Relaxed surfaces of Ni2ZrSn (Fm-3m)

Miller indices refer to the conventional cell with roughly a = 6.3 Å. A slab's termination, or an adsorbate's site, needn't be the most stable one. Unless it was free, the lattice is the bulk crystal's, which may come from another functional.

A (110) slab (14 Ni, 7 Sn and 7 Zr atoms), relaxed in r2SCAN:
28
Lattice="4.4293 0 0 0 6.264 0 0 0 28.288" pbc="T T F"
Zr 0 0 7.443
Sn 0 3.132 7.393
Ni 2.215 1.544 7.693
Ni 2.215 4.72 7.693
Ni 0 1.483 9.581
Ni 0 4.781 9.581
Zr 2.215 3.132 9.726
Sn 2.215 0 9.764
Zr 0 0 11.926
Sn 0 3.132 11.885
Ni 2.215 1.554 11.972
Ni 2.215 4.71 11.972
Sn 2.215 0 14.144
Ni 0 1.596 14.144
Zr 2.215 3.132 14.144
Ni 0 4.668 14.144
Ni 2.215 1.554 16.316
Ni 2.215 4.71 16.316
Zr 0 0 16.362
Sn 0 3.132 16.403
Sn 2.215 0 18.524
Zr 2.215 3.132 18.562
Ni 0 1.483 18.707
Ni 0 4.781 18.707
Ni 2.215 1.544 20.595
Ni 2.215 4.72 20.595
Zr 0 0 20.845
Sn 0 3.132 20.895

A (331) slab (32 Ni, 16 Sn and 16 Zr atoms), relaxed in r2SCAN:
64
Lattice="8.8587 0 0 2.2147 9.6535 0 0 0 26.4965" pbc="T T F"
Sn 4.426 2.899 7.623
Zr 8.862 0.039 8.227
Ni 2.303 1.382 8.189
Ni 6.559 1.401 8.184
Zr 6.647 9.606 8.223
Sn 2.215 6.64 8.781
Ni 4.405 8.209 8.755
Ni 8.885 8.173 8.772
Sn 6.643 6.616 8.886
Ni 4.405 5.148 9.21
Ni 8.869 5.194 9.437
Zr 2.205 3.589 9.538
Zr 6.648 3.601 9.55
Ni 8.853 2.107 9.734
Ni 4.426 1.878 10.171
Sn 2.186 0.505 10.497
Sn 6.676 0.511 10.486
Ni 2.213 8.597 10.69
Ni 6.648 8.703 10.691
Zr 4.441 7.105 11.071
Zr 8.85 7.116 11.117
Ni 2.236 5.612 11.307
Ni 6.642 5.551 11.504
Sn 4.423 4.063 11.745
Sn 8.864 4.024 11.774
Ni 2.263 2.581 12.133
Ni 6.601 2.619 12.08
Zr 8.864 1.046 12.527
Zr 4.433 0.994 12.617
Ni 4.377 9.134 12.948
Ni 8.928 9.187 12.946
Sn 2.219 7.601 13.237
Sn 6.64 7.641 13.259
Ni 4.482 6.109 13.549
Ni 8.789 6.056 13.551
Zr 2.211 4.595 13.879
Zr 6.639 4.543 13.97
Ni 4.381 3.008 14.363
Ni 8.902 2.97 14.417
Sn 6.639 1.565 14.723
Sn 2.221 1.526 14.752
Ni 8.861 0.038 14.992
Ni 6.622 9.631 15.19
Zr 4.418 8.137 15.425
Zr 8.868 8.126 15.38
Ni 2.211 6.539 15.806
Ni 6.646 6.646 15.806
Sn 4.458 5.084 15.999
Sn 8.827 5.077 16.011
Ni 2.218 3.711 16.326
Ni 6.65 3.482 16.762
Zr 8.855 1.988 16.947
Zr 4.439 2 16.959
Ni 6.633 0.395 17.059
Ni 2.239 0.441 17.287
Sn 2.216 8.627 17.61
Ni 4.454 7.033 17.742
Ni 8.832 7.069 17.724
Sn 6.643 8.602 17.715
Ni 4.341 4.207 18.307
Ni 8.943 4.188 18.312
Zr 6.64 5.55 18.27
Zr 2.212 5.637 18.274
Sn 2.218 2.69 18.873

A (111) slab (16 Ni, 8 Sn and 8 Zr atoms), relaxed in r2SCAN:
32
Lattice="4.4293 0 0 0 7.6718 0 0 0 29.4661" pbc="T T F"
Sn 0 2.579 7.643
Ni 2.215 1.419 8.603
Ni 0 5.034 8.665
Zr 0 7.64 9.194
Zr 2.215 3.886 9.275
Ni 2.215 6.444 9.956
Ni 0 2.449 10.332
Sn 2.215 1.244 11.136
Sn 0 5.117 11.17
Ni 0 0.027 11.965
Ni 2.215 3.798 12.008
Zr 2.215 6.378 12.884
Zr 0 2.56 12.956
Ni 2.215 1.254 13.806
Ni 0 5.142 13.913
Sn 0 0.003 14.718
Sn 2.215 3.833 14.748
Ni 2.215 6.366 15.553
Ni 0 2.581 15.66
Zr 2.215 1.276 16.511
Zr 0 5.13 16.582
Ni 0 0.038 17.459
Ni 2.215 3.809 17.501
Sn 0 2.592 18.33
Sn 2.215 6.391 18.296
Ni 2.215 1.386 19.134
Ni 0 5.063 19.51
Zr 0 7.622 20.191
Zr 2.215 3.868 20.272
Ni 2.215 6.474 20.802
Ni 0 2.417 20.863
Sn 2.215 1.257 21.823

A (210) slab (32 Ni, 16 Sn and 16 Zr atoms), relaxed in r2SCAN:
64
Lattice="6.264 0 0 0 14.0068 0 0 0 26.2054" pbc="T T F"
Ni 1.8 1.903 7.818
Ni 4.464 1.903 7.818
Sn 3.132 13.74 8.13
Sn 0 6.83 8.167
Zr 0 13.994 8.198
Zr 3.132 7.058 8.26
Ni 1.776 5.001 9.044
Ni 4.488 5.001 9.044
Ni 1.414 11.943 9.097
Ni 4.85 11.943 9.097
Sn 0 2.934 9.366
Zr 0 9.681 9.381
Sn 3.132 9.875 9.366
Zr 3.132 2.79 9.709
Ni 1.419 0.663 10.26
Ni 4.845 0.663 10.26
Ni 1.682 7.705 10.305
Ni 4.582 7.705 10.305
Zr 0 5.621 10.99
Zr 3.132 12.565 10.999
Sn 3.132 5.598 11.129
Sn 0 12.6 11.118
Ni 1.462 10.397 11.433
Ni 4.802 10.397 11.433
Ni 1.42 3.508 11.667
Ni 4.844 3.508 11.667
Zr 0 1.416 12.393
Sn 3.132 1.385 12.369
Sn 0 8.429 12.415
Zr 3.132 8.468 12.412
Ni 1.51 6.34 13.072
Ni 4.754 6.34 13.072
Ni 1.622 13.269 13.133
Ni 4.642 13.269 13.133
Sn 0 4.218 13.837
Zr 3.132 4.187 13.813
Zr 0 11.141 13.794
Sn 3.132 11.18 13.791
Ni 1.712 2.095 14.539
Ni 4.552 2.095 14.539
Ni 1.67 9.212 14.772
Ni 4.594 9.212 14.772
Sn 0 0.005 15.077
Sn 3.132 7.009 15.087
Zr 0 7.044 15.206
Zr 3.132 13.989 15.215
Ni 1.713 4.94 15.945
Ni 4.551 4.94 15.945
Ni 1.45 11.904 15.9
Ni 4.814 11.904 15.9
Zr 0 2.813 16.496
Sn 3.132 2.668 16.84
Sn 0 9.735 16.839
Zr 3.132 9.929 16.825
Ni 1.718 7.666 17.109
Ni 4.546 7.666 17.109
Ni 1.356 0.602 17.162
Ni 4.908 0.602 17.162
Zr 0 12.551 17.945
Zr 3.132 5.616 18.008
Sn 3.132 12.779 18.038
Sn 0 5.87 18.075
Ni 1.332 3.7 18.387
Ni 4.932 3.7 18.387
